Relaxed structures from a DFT study of Sb on C's site at the coherent twin boundary on (111) in C (Fd-3m)

They can include metastable forms and reference structures, such as a clean host or a free molecule. Learned potentials proposed many of the starting structures, and made any amorphous part.

A guest at one site (C431Sb), relaxed in r2SCAN:
432
Lattice="7.5515 -4.3599 0 0 8.7197 0 0 0 37.0507" pbc="T T T"
C 3.768 -2.175 1.47
C 6.289 -2.179 1.477
C 0 0 1.487
C 2.521 0.002 1.477
C 5.035 0 1.481
C 1.263 2.181 1.477
C 3.784 2.184 1.47
C 6.294 2.176 1.477
C 0 4.35 1.47
C 2.517 4.36 1.481
C 5.031 4.362 1.477
C 1.258 6.535 1.477
C 5.017 -2.897 1.975
C 1.261 -0.728 1.994
C 3.774 -0.724 1.993
C 6.292 -0.73 1.993
C 0 1.455 1.994
C 2.535 1.463 1.975
C 5.038 1.453 1.993
C 1.26 3.63 1.993
C 3.778 3.636 1.993
C 6.291 3.632 1.994
C 0 5.793 1.975
C 2.514 5.813 1.993
C 5.003 -2.888 3.497
C 1.272 -0.734 3.537
C 3.776 -0.72 3.537
C 6.288 -0.731 3.537
C 5.041 1.45 3.537
C 0 1.468 3.537
C 2.549 1.471 3.497
C 1.265 3.629 3.537
C 3.776 3.64 3.537
C 6.28 3.625 3.537
C 0 5.776 3.497
C 2.511 5.81 3.537
C 6.234 -3.599 4.005
C 1.318 0.761 4.005
C 0 7.197 4.005
C 2.521 -1.456 4.056
C 5.023 -1.443 4.05
C 3.791 0.731 4.05
C 6.29 0.711 4.05
C 0 2.91 4.056
C 2.529 2.917 4.05
C 5.031 2.904 4.056
C 1.262 5.07 4.05
C 3.761 5.091 4.05
C 6.025 -3.479 5.502
C 1.527 0.881 5.502
C 0 6.956 5.502
C 2.52 -1.455 5.605
C 5.001 -1.414 5.615
C 3.827 0.736 5.615
C 6.276 0.677 5.615
C 0 2.909 5.605
C 2.551 2.946 5.615
C 5.032 2.905 5.605
C 1.276 5.037 5.615
C 3.725 5.096 5.615
C 3.761 -2.172 6.136
C 6.234 -2.121 6.121
Sb 0 0 6.131
C 2.598 0.022 6.121
C 5.035 0 6.131
C 6.272 2.099 6.121
C 1.318 2.239 6.121
C 3.791 2.188 6.136
C 0 4.342 6.136
C 2.517 4.36 6.131
C 4.954 4.381 6.121
C 1.28 6.459 6.121
C 3.767 -2.175 7.69
C 6.278 -2.177 7.7
C 2.528 0.011 7.7
C 5.035 0 7.689
C 1.274 2.183 7.7
C 3.785 2.185 7.69
C 6.297 2.165 7.7
C 0 4.349 7.69
C 2.517 4.36 7.689
C 5.024 4.371 7.7
C 1.255 6.525 7.7
C 0 0 8.005
C 5.025 -2.902 8.218
C 3.778 -0.724 8.214
C 6.29 -0.727 8.214
C 5.036 1.45 8.214
C 2.527 1.458 8.218
C 1.262 3.633 8.214
C 3.774 3.636 8.214
C 0 5.802 8.218
C 2.516 5.81 8.214
C 1.283 -0.741 8.294
C 0 1.481 8.294
C 6.269 3.619 8.294
C 5.034 -2.907 9.79
C 1.284 -0.742 9.835
C 3.78 -0.727 9.787
C 6.292 -0.723 9.787
C 5.032 1.45 9.787
C 0 1.483 9.835
C 2.518 1.453 9.79
C 1.26 3.636 9.787
C 3.772 3.633 9.787
C 6.268 3.618 9.835
C 0 5.812 9.79
C 2.52 5.81 9.787
C 3.777 -2.181 10.304
C 6.288 -2.171 10.321
C 0 0 10.336
C 2.529 0 10.321
C 5.035 0 10.304
C 1.264 2.189 10.321
C 3.775 2.179 10.304
C 6.288 2.17 10.321
C 0 4.361 10.304
C 2.517 4.36 10.304
C 5.024 4.359 10.321
C 1.264 6.53 10.321
C 3.776 -2.18 11.848
C 5.035 0 11.847
C 3.776 2.18 11.848
C 0 4.359 11.848
C 2.517 4.36 11.847
C 6.288 -2.176 11.855
C 0 0 11.861
C 2.524 0.002 11.855
C 1.264 2.184 11.855
C 6.292 2.173 11.855
C 5.028 4.362 11.855
C 1.26 6.533 11.855
C 6.29 -3.632 12.366
C 2.519 -1.454 12.364
C 5.032 -1.452 12.364
C 1.262 0.728 12.366
C 3.779 0.728 12.364
C 6.293 0.723 12.364
C 0 2.908 12.364
C 2.52 2.908 12.364
C 5.033 2.905 12.364
C 1.259 5.083 12.364
C 3.773 5.087 12.364
C 0 7.263 12.366
C 6.292 -3.633 13.903
C 2.518 -1.454 13.902
C 5.033 -1.453 13.902
C 1.26 0.727 13.903
C 3.778 0.727 13.902
C 6.293 0.724 13.902
C 0 2.907 13.902
C 2.519 2.907 13.902
C 5.034 2.906 13.902
C 1.259 5.084 13.902
C 3.774 5.087 13.902
C 0 7.264 13.903
C 5.033 -2.906 14.414
C 1.259 -0.727 14.414
C 3.776 -0.726 14.414
C 6.293 -0.727 14.414
C 0 1.453 14.414
C 2.519 1.454 14.414
C 5.035 1.453 14.414
C 1.259 3.633 14.414
C 3.776 3.633 14.414
C 6.293 3.633 14.414
C 0 5.811 14.414
C 2.517 5.813 14.414
C 5.034 -2.907 15.952
C 1.259 -0.727 15.951
C 3.776 -0.727 15.952
C 6.293 -0.727 15.952
C 0 1.453 15.951
C 2.518 1.453 15.952
C 5.035 1.453 15.952
C 1.259 3.633 15.952
C 3.776 3.633 15.952
C 6.293 3.633 15.951
C 0 5.812 15.952
C 2.517 5.813 15.952
C 3.776 -2.18 16.464
C 6.293 -2.18 16.464
C 0 0 16.463
C 2.517 0 16.464
C 5.035 0 16.464
C 1.259 2.18 16.464
C 3.776 2.18 16.464
C 6.293 2.18 16.464
C 0 4.359 16.464
C 2.517 4.36 16.464
C 5.035 4.36 16.464
C 1.259 6.539 16.464
C 3.776 -2.18 18.001
C 6.293 -2.18 18.001
C 0 0 18.001
C 2.517 0 18.001
C 5.035 0 18.001
C 1.259 2.18 18.001
C 3.776 2.18 18.001
C 6.293 2.18 18.001
C 0 4.359 18.001
C 2.517 4.36 18.001
C 5.035 4.36 18.001
C 1.259 6.539 18.001
C 6.293 -3.634 18.514
C 2.517 -1.454 18.514
C 5.035 -1.454 18.514
C 1.259 0.726 18.514
C 3.776 0.726 18.514
C 6.293 0.726 18.514
C 0 2.906 18.514
C 2.517 2.906 18.514
C 5.035 2.906 18.514
C 1.259 5.086 18.514
C 3.776 5.086 18.514
C 0 7.266 18.514
C 6.293 -3.634 20.051
C 2.517 -1.454 20.051
C 5.035 -1.454 20.051
C 1.259 0.726 20.051
C 3.776 0.726 20.051
C 6.293 0.726 20.051
C 0 2.906 20.051
C 2.517 2.906 20.051
C 5.035 2.906 20.051
C 1.259 5.086 20.051
C 3.776 5.086 20.051
C 0 7.266 20.051
C 5.035 -2.907 20.563
C 1.259 -0.727 20.563
C 3.776 -0.727 20.563
C 6.293 -0.727 20.563
C 0 1.453 20.563
C 2.517 1.453 20.563
C 5.035 1.453 20.563
C 1.259 3.633 20.563
C 3.776 3.633 20.563
C 6.293 3.633 20.563
C 0 5.813 20.563
C 2.517 5.813 20.563
C 5.035 -2.907 22.101
C 1.259 -0.727 22.101
C 3.776 -0.727 22.101
C 6.293 -0.727 22.101
C 0 1.453 22.101
C 2.517 1.453 22.101
C 5.035 1.453 22.101
C 1.259 3.633 22.101
C 3.776 3.633 22.101
C 6.293 3.633 22.101
C 0 5.813 22.101
C 2.517 5.813 22.101
C 3.776 -2.18 22.613
C 6.293 -2.18 22.613
C 0 0 22.613
C 2.517 0 22.613
C 5.035 0 22.613
C 1.259 2.18 22.613
C 3.776 2.18 22.613
C 6.293 2.18 22.613
C 0 4.36 22.613
C 2.517 4.36 22.613
C 5.035 4.36 22.613
C 1.259 6.539 22.613
C 3.776 -2.18 24.15
C 6.293 -2.18 24.15
C 0 0 24.15
C 2.517 0 24.15
C 5.035 0 24.15
C 1.259 2.18 24.15
C 3.776 2.18 24.15
C 6.293 2.18 24.15
C 0 4.36 24.15
C 2.517 4.36 24.15
C 5.035 4.36 24.15
C 1.259 6.539 24.15
C 6.293 -3.634 24.663
C 2.517 -1.454 24.663
C 5.035 -1.454 24.663
C 1.259 0.726 24.663
C 3.776 0.726 24.663
C 6.293 0.726 24.663
C 0 2.906 24.663
C 2.517 2.906 24.663
C 5.035 2.906 24.663
C 1.259 5.086 24.663
C 3.776 5.086 24.663
C 0 7.266 24.663
C 6.293 -3.634 26.199
C 2.517 -1.454 26.199
C 5.035 -1.454 26.199
C 1.259 0.726 26.199
C 3.776 0.726 26.199
C 6.293 0.726 26.199
C 0 2.906 26.199
C 2.517 2.906 26.199
C 5.035 2.906 26.199
C 1.259 5.086 26.199
C 3.776 5.086 26.199
C 0 7.266 26.199
C 5.035 -2.907 26.715
C 1.259 -0.727 26.715
C 3.776 -0.727 26.715
C 6.293 -0.727 26.715
C 0 1.453 26.715
C 2.517 1.453 26.715
C 5.035 1.453 26.715
C 1.259 3.633 26.715
C 3.776 3.633 26.715
C 6.293 3.633 26.715
C 0 5.813 26.715
C 2.517 5.813 26.715
C 5.035 -2.907 28.276
C 1.259 -0.727 28.276
C 3.776 -0.727 28.276
C 6.293 -0.727 28.276
C 0 1.453 28.276
C 2.517 1.453 28.276
C 5.035 1.453 28.276
C 1.259 3.633 28.276
C 3.776 3.633 28.276
C 6.293 3.633 28.276
C 0 5.813 28.276
C 2.517 5.813 28.276
C 6.293 -3.634 28.792
C 2.517 -1.454 28.792
C 5.035 -1.454 28.792
C 1.259 0.726 28.792
C 3.776 0.726 28.792
C 6.293 0.726 28.792
C 0 2.906 28.792
C 2.517 2.906 28.792
C 5.035 2.906 28.792
C 1.259 5.086 28.792
C 3.776 5.086 28.792
C 0 7.266 28.792
C 6.293 -3.634 30.328
C 2.517 -1.454 30.328
C 5.035 -1.454 30.328
C 1.259 0.726 30.328
C 3.776 0.726 30.328
C 6.293 0.726 30.328
C 0 2.906 30.328
C 2.517 2.906 30.328
C 5.035 2.906 30.328
C 1.259 5.086 30.328
C 3.776 5.086 30.328
C 0 7.266 30.328
C 3.776 -2.18 30.841
C 6.293 -2.18 30.841
C 0 0 30.841
C 2.517 0 30.841
C 5.035 0 30.841
C 1.259 2.18 30.841
C 3.776 2.18 30.841
C 6.293 2.18 30.841
C 0 4.36 30.841
C 2.517 4.36 30.841
C 5.035 4.36 30.841
C 1.259 6.539 30.841
C 3.776 -2.18 32.378
C 6.293 -2.18 32.378
C 0 0 32.378
C 2.517 0 32.378
C 5.035 0 32.378
C 1.259 2.18 32.378
C 3.776 2.18 32.378
C 6.293 2.18 32.378
C 0 4.36 32.378
C 2.517 4.36 32.378
C 5.035 4.36 32.378
C 1.259 6.54 32.378
C 5.035 -2.907 32.891
C 1.259 -0.727 32.89
C 3.776 -0.727 32.89
C 6.293 -0.727 32.89
C 0 1.453 32.89
C 2.517 1.453 32.891
C 5.035 1.453 32.89
C 1.259 3.633 32.89
C 3.776 3.633 32.89
C 6.294 3.633 32.89
C 0 5.813 32.891
C 2.517 5.813 32.89
C 5.035 -2.907 34.429
C 1.258 -0.727 34.428
C 3.776 -0.727 34.428
C 6.293 -0.727 34.428
C 0 1.452 34.428
C 2.517 1.453 34.429
C 5.035 1.453 34.428
C 1.259 3.633 34.428
C 3.776 3.633 34.428
C 6.294 3.633 34.428
C 0 5.813 34.429
C 2.517 5.813 34.428
C 6.294 -3.634 34.941
C 2.516 -1.453 34.939
C 5.034 -1.453 34.94
C 1.259 0.726 34.941
C 3.776 0.726 34.94
C 6.293 0.726 34.94
C 0 2.905 34.939
C 2.518 2.906 34.94
C 5.036 2.907 34.939
C 1.259 5.086 34.94
C 3.776 5.086 34.94
C 0 7.266 34.941
C 6.293 -3.634 36.48
C 2.516 -1.453 36.475
C 5.033 -1.453 36.478
C 1.259 0.726 36.48
C 3.777 0.727 36.478
C 6.293 0.725 36.478
C 0 2.904 36.475
C 2.519 2.907 36.478
C 5.036 2.907 36.475
C 1.259 5.085 36.478
C 3.775 5.087 36.478
C 0 7.266 36.48
C 3.771 -2.178 36.987
C 6.293 -2.18 36.99
C 0 0 36.995
C 2.518 0 36.99
C 5.035 0 36.992
C 1.259 2.18 36.99
C 3.781 2.182 36.987
C 6.293 2.179 36.99
C 0 4.354 36.987
C 2.517 4.36 36.992
C 5.034 4.36 36.99
C 1.259 6.539 36.99

A guest at one site (C431Sb), relaxed in r2SCAN:
432
Lattice="7.5515 -4.3599 0 0 8.7197 0 0 0 37.0507" pbc="T T T"
C 6.279 -2.172 1.46
C 2.526 -0.006 1.466
C 5.036 0.001 1.485
C 7.55 -0.001 1.485
C 1.259 2.189 1.466
C 3.79 2.187 1.46
C 6.294 2.178 1.485
C 2.519 4.359 1.485
C 5.034 4.361 1.485
C 7.543 4.354 1.466
C 1.259 6.523 1.46
C 3.775 6.538 1.485
C 7.522 -2.89 1.951
C 3.78 -0.729 1.997
C 6.291 -0.725 1.997
C 2.547 1.47 1.951
C 5.037 1.453 1.997
C 1.259 3.637 1.997
C 3.778 3.635 1.997
C 6.289 3.631 1.997
C -0.001 5.81 1.997
C 2.518 5.81 1.997
C 5.032 5.813 1.997
C 1.259 7.958 1.951
C 7.524 -2.891 3.466
C 3.785 -0.732 3.547
C 6.293 -0.725 3.549
C 2.545 1.469 3.466
C 5.037 1.452 3.549
C 7.55 1.452 3.549
C 1.259 3.643 3.547
C 3.776 3.635 3.549
C 6.284 3.628 3.547
C 2.519 5.811 3.549
C 5.033 5.811 3.549
C 1.259 7.96 3.466
C 1.259 0.726 3.734
C 2.531 -1.458 4.06
C 5.043 -1.459 4.071
C 3.786 0.716 4.06
C 6.293 0.726 4.069
C 0.004 2.92 4.06
C 2.514 2.92 4.06
C 5.026 2.901 4.071
C 7.538 2.902 4.06
C 1.259 5.096 4.071
C 3.776 5.086 4.069
C 6.283 5.076 4.06
C 5.049 -1.462 5.626
C 7.53 -1.374 5.642
Sb 1.259 0.726 5.609
C 3.856 0.705 5.642
C 6.293 0.726 5.63
C 7.493 2.848 5.642
C 5.02 2.898 5.626
C 2.539 2.986 5.642
C 1.259 5.103 5.626
C 3.776 5.086 5.63
C 6.213 5.065 5.642
C 2.576 7.207 5.642
C 5.086 -0.01 6.147
C 7.534 0.048 6.147
C 6.259 2.14 6.147
C 4.984 4.35 6.147
C 2.535 4.408 6.147
C 3.81 6.5 6.147
C 6.291 -2.179 6.157
C 3.778 2.181 6.157
C 1.259 6.536 6.157
C 2.782 -0.153 6.259
C 1.259 2.485 6.259
C 7.287 4.207 6.259
C 6.29 -2.178 7.705
C 5.05 -0.005 7.709
C 7.548 0.016 7.709
C 3.78 2.181 7.705
C 6.281 2.168 7.709
C 2.521 4.375 7.709
C 5.019 4.354 7.709
C 1.259 6.535 7.705
C 3.788 6.528 7.709
C 2.576 -0.034 7.753
C 1.259 2.247 7.753
C 7.493 4.326 7.753
C 7.539 -2.9 8.226
C 6.3 -0.723 8.227
C 5.035 1.445 8.227
C 2.53 1.46 8.226
C 7.545 1.457 8.227
C 3.769 3.637 8.227
C 2.524 5.817 8.227
C 5.035 5.805 8.227
C 1.259 7.978 8.226
C 3.808 -0.746 8.266
C 6.261 3.614 8.266
C 1.259 3.669 8.266
C 7.549 -2.906 9.791
C 3.792 -0.737 9.809
C 6.298 -0.726 9.794
C 5.033 1.448 9.794
C 2.52 1.454 9.791
C 7.549 1.457 9.794
C 3.771 3.633 9.794
C 6.277 3.623 9.809
C 1.259 3.652 9.809
C 2.52 5.816 9.794
C 5.036 5.808 9.794
C 1.259 7.989 9.791
C 6.294 -2.181 10.309
C 2.521 -0.003 10.308
C 5.04 -0.002 10.317
C 7.55 0.005 10.317
C 1.259 2.184 10.308
C 3.775 2.179 10.309
C 6.289 2.175 10.317
C 2.519 4.365 10.317
C 5.029 4.358 10.317
C 7.548 4.357 10.308
C 1.259 6.54 10.309
C 3.78 6.535 10.317
C 6.294 -2.181 11.848
C 0 -0.001 11.846
C 2.518 -0.001 11.846
C 1.259 2.18 11.846
C 3.776 2.179 11.848
C 1.259 6.54 11.848
C 5.038 0 11.852
C 7.55 0.002 11.852
C 6.292 2.177 11.852
C 2.519 4.362 11.852
C 5.032 4.36 11.852
C 3.777 6.537 11.852
C 6.293 -3.634 12.36
C 2.518 -1.454 12.36
C 5.036 -1.454 12.362
C 1.259 0.726 12.359
C 3.776 0.726 12.36
C 6.293 0.726 12.367
C 0 2.906 12.36
C 2.517 2.906 12.36
C 5.034 2.905 12.362
C 1.259 5.087 12.362
C 3.776 5.086 12.367
C 0 7.266 12.36
C 6.293 -3.634 13.898
C 2.517 -1.454 13.898
C 5.035 -1.454 13.899
C 1.259 0.726 13.897
C 3.776 0.726 13.898
C 6.293 0.726 13.901
C 0 2.906 13.898
C 2.517 2.906 13.898
C 5.034 2.906 13.899
C 1.259 5.087 13.899
C 3.776 5.086 13.901
C 0 7.266 13.898
C 5.035 -2.907 14.412
C 1.259 -0.727 14.41
C 3.776 -0.727 14.411
C 6.293 -0.727 14.412
C 0 1.453 14.41
C 2.517 1.453 14.41
C 5.034 1.453 14.412
C 1.259 3.633 14.411
C 3.776 3.632 14.412
C 6.293 3.633 14.411
C 0 5.813 14.412
C 2.517 5.813 14.412
C 5.035 -2.907 15.949
C 1.259 -0.727 15.948
C 3.776 -0.727 15.948
C 6.293 -0.727 15.949
C 0 1.453 15.948
C 2.517 1.453 15.948
C 5.034 1.453 15.949
C 1.259 3.633 15.948
C 3.776 3.632 15.949
C 6.293 3.633 15.948
C 0 5.813 15.949
C 2.517 5.813 15.949
C 3.776 -2.18 16.461
C 6.293 -2.181 16.461
C 0 0 16.461
C 2.517 0 16.461
C 5.035 -0.001 16.461
C 1.259 2.179 16.461
C 3.776 2.179 16.461
C 6.293 2.179 16.461
C 0 4.359 16.461
C 2.517 4.359 16.461
C 5.035 4.359 16.461
C 1.259 6.54 16.461
C 3.776 -2.18 17.998
C 6.293 -2.181 17.998
C 0 0 17.998
C 2.517 0 17.998
C 5.035 -0.001 17.998
C 1.259 2.179 17.998
C 3.776 2.179 17.998
C 6.293 2.179 17.998
C 0 4.359 17.998
C 2.517 4.359 17.998
C 5.035 4.359 17.998
C 1.259 6.539 17.998
C 6.293 -3.634 18.511
C 2.517 -1.454 18.511
C 5.035 -1.454 18.511
C 1.259 0.726 18.51
C 3.776 0.726 18.511
C 6.293 0.726 18.511
C 0 2.906 18.511
C 2.517 2.906 18.511
C 5.035 2.906 18.511
C 1.259 5.086 18.511
C 3.776 5.086 18.511
C 0 7.266 18.511
C 6.293 -3.634 20.048
C 2.517 -1.454 20.048
C 5.035 -1.454 20.048
C 1.259 0.726 20.048
C 3.776 0.726 20.048
C 6.293 0.726 20.048
C 0 2.906 20.048
C 2.517 2.906 20.048
C 5.035 2.906 20.048
C 1.259 5.086 20.048
C 3.776 5.086 20.048
C 0 7.266 20.048
C 5.035 -2.907 20.56
C 1.259 -0.727 20.56
C 3.776 -0.727 20.56
C 6.293 -0.727 20.56
C 0 1.453 20.56
C 2.517 1.453 20.56
C 5.035 1.453 20.56
C 1.259 3.633 20.56
C 3.776 3.633 20.56
C 6.293 3.633 20.56
C 0 5.813 20.56
C 2.517 5.813 20.56
C 5.035 -2.907 22.098
C 1.259 -0.727 22.098
C 3.776 -0.727 22.098
C 6.293 -0.727 22.098
C 0 1.453 22.098
C 2.517 1.453 22.098
C 5.035 1.453 22.098
C 1.259 3.633 22.098
C 3.776 3.633 22.098
C 6.293 3.633 22.098
C 0 5.813 22.098
C 2.517 5.813 22.098
C 3.776 -2.18 22.61
C 6.293 -2.18 22.61
C 0 -0.001 22.61
C 2.517 -0.001 22.61
C 5.035 -0.001 22.61
C 1.259 2.179 22.61
C 3.776 2.179 22.61
C 6.293 2.179 22.61
C 0 4.359 22.61
C 2.517 4.359 22.61
C 5.035 4.359 22.61
C 1.259 6.539 22.61
C 3.776 -2.18 24.147
C 6.293 -2.18 24.147
C 0 -0.001 24.147
C 2.517 -0.001 24.147
C 5.035 -0.001 24.147
C 1.259 2.179 24.147
C 3.776 2.179 24.147
C 6.293 2.179 24.147
C 0 4.359 24.147
C 2.517 4.359 24.147
C 5.035 4.359 24.147
C 1.259 6.539 24.147
C 6.293 -3.634 24.66
C 2.517 -1.454 24.66
C 5.035 -1.454 24.66
C 1.259 0.726 24.66
C 3.776 0.726 24.66
C 6.293 0.726 24.66
C 0 2.906 24.66
C 2.517 2.906 24.66
C 5.035 2.906 24.66
C 1.259 5.086 24.66
C 3.776 5.086 24.66
C 0 7.266 24.66
C 6.293 -3.634 26.196
C 2.517 -1.454 26.196
C 5.035 -1.454 26.196
C 1.259 0.726 26.196
C 3.776 0.726 26.196
C 6.293 0.726 26.196
C 0 2.906 26.196
C 2.517 2.906 26.196
C 5.035 2.906 26.196
C 1.259 5.086 26.196
C 3.776 5.086 26.196
C 0 7.266 26.196
C 5.035 -2.907 26.712
C 1.259 -0.727 26.712
C 3.776 -0.727 26.712
C 6.293 -0.727 26.712
C 0 1.453 26.712
C 2.517 1.453 26.712
C 5.035 1.453 26.712
C 1.259 3.633 26.712
C 3.776 3.633 26.712
C 6.293 3.633 26.712
C 0 5.813 26.712
C 2.517 5.813 26.712
C 5.035 -2.907 28.273
C 1.259 -0.727 28.273
C 3.776 -0.727 28.273
C 6.293 -0.727 28.273
C 0 1.453 28.273
C 2.517 1.453 28.273
C 5.035 1.453 28.273
C 1.259 3.633 28.273
C 3.776 3.633 28.273
C 6.293 3.633 28.273
C 0 5.813 28.273
C 2.517 5.813 28.273
C 6.293 -3.634 28.789
C 2.517 -1.454 28.789
C 5.035 -1.454 28.789
C 1.259 0.726 28.789
C 3.776 0.726 28.789
C 6.293 0.726 28.789
C 0 2.906 28.789
C 2.517 2.906 28.789
C 5.035 2.906 28.789
C 1.259 5.086 28.789
C 3.776 5.086 28.789
C 0 7.266 28.789
C 6.293 -3.634 30.325
C 2.517 -1.454 30.325
C 5.035 -1.454 30.325
C 1.259 0.726 30.325
C 3.776 0.726 30.325
C 6.293 0.726 30.325
C 0 2.906 30.325
C 2.517 2.906 30.325
C 5.035 2.906 30.325
C 1.259 5.086 30.325
C 3.776 5.086 30.325
C 0 7.266 30.325
C 3.776 -2.18 30.837
C 6.293 -2.18 30.838
C 0 0 30.837
C 2.517 0 30.837
C 5.035 0 30.837
C 1.259 2.179 30.837
C 3.776 2.179 30.838
C 6.293 2.179 30.837
C 0 4.359 30.837
C 2.517 4.359 30.837
C 5.035 4.359 30.837
C 1.259 6.539 30.838
C 3.776 -2.181 32.375
C 6.293 -2.18 32.375
C 0 0 32.375
C 2.517 0 32.375
C 5.034 0 32.375
C 1.259 2.179 32.375
C 3.776 2.179 32.375
C 6.293 2.179 32.375
C 0 4.359 32.375
C 2.518 4.359 32.375
C 5.035 4.36 32.375
C 1.259 6.539 32.375
C 5.034 -2.907 32.887
C 1.259 -0.727 32.887
C 3.776 -0.727 32.886
C 6.293 -0.727 32.887
C 0 1.453 32.887
C 2.518 1.453 32.887
C 5.035 1.453 32.887
C 1.259 3.632 32.886
C 3.776 3.633 32.887
C 6.294 3.633 32.886
C 0 5.812 32.887
C 2.517 5.812 32.887
C 5.034 -2.907 34.425
C 3.775 -0.727 34.423
C 6.292 -0.727 34.425
C 0 1.453 34.426
C 2.518 1.453 34.426
C 5.036 1.453 34.425
C 1.259 3.632 34.423
C 3.777 3.633 34.425
C 6.294 3.633 34.423
C 0 5.811 34.425
C 2.517 5.811 34.425
C 1.259 7.992 34.426
C 5.032 -1.452 34.936
C 1.259 0.726 34.938
C 3.777 0.726 34.936
C 6.293 0.726 34.938
C -0.001 2.907 34.936
C 2.518 2.907 34.936
C 5.037 2.907 34.936
C 1.259 5.083 34.936
C 3.776 5.086 34.938
C 6.292 5.086 34.936
C 0 7.265 34.936
C 2.518 7.265 34.936
C 5.031 -1.452 36.473
C 7.549 -1.452 36.474
C 1.259 0.726 36.476
C 3.779 0.727 36.474
C 6.293 0.726 36.479
C 2.52 2.908 36.474
C 5.038 2.908 36.473
C 1.259 5.081 36.473
C 3.776 5.086 36.479
C 6.29 5.087 36.474
C 0 7.263 36.474
C 2.518 7.263 36.474
C 6.284 -2.175 36.98
C 2.521 -0.003 36.983
C 5.035 0 36.991
C 1.259 2.184 36.983
C 3.785 2.184 36.98
C 6.294 2.179 36.991
C -0.001 4.359 36.991
C 2.518 4.359 36.991
C 5.034 4.36 36.991
C 7.548 4.357 36.983
C 1.259 6.529 36.98
C 3.775 6.539 36.991
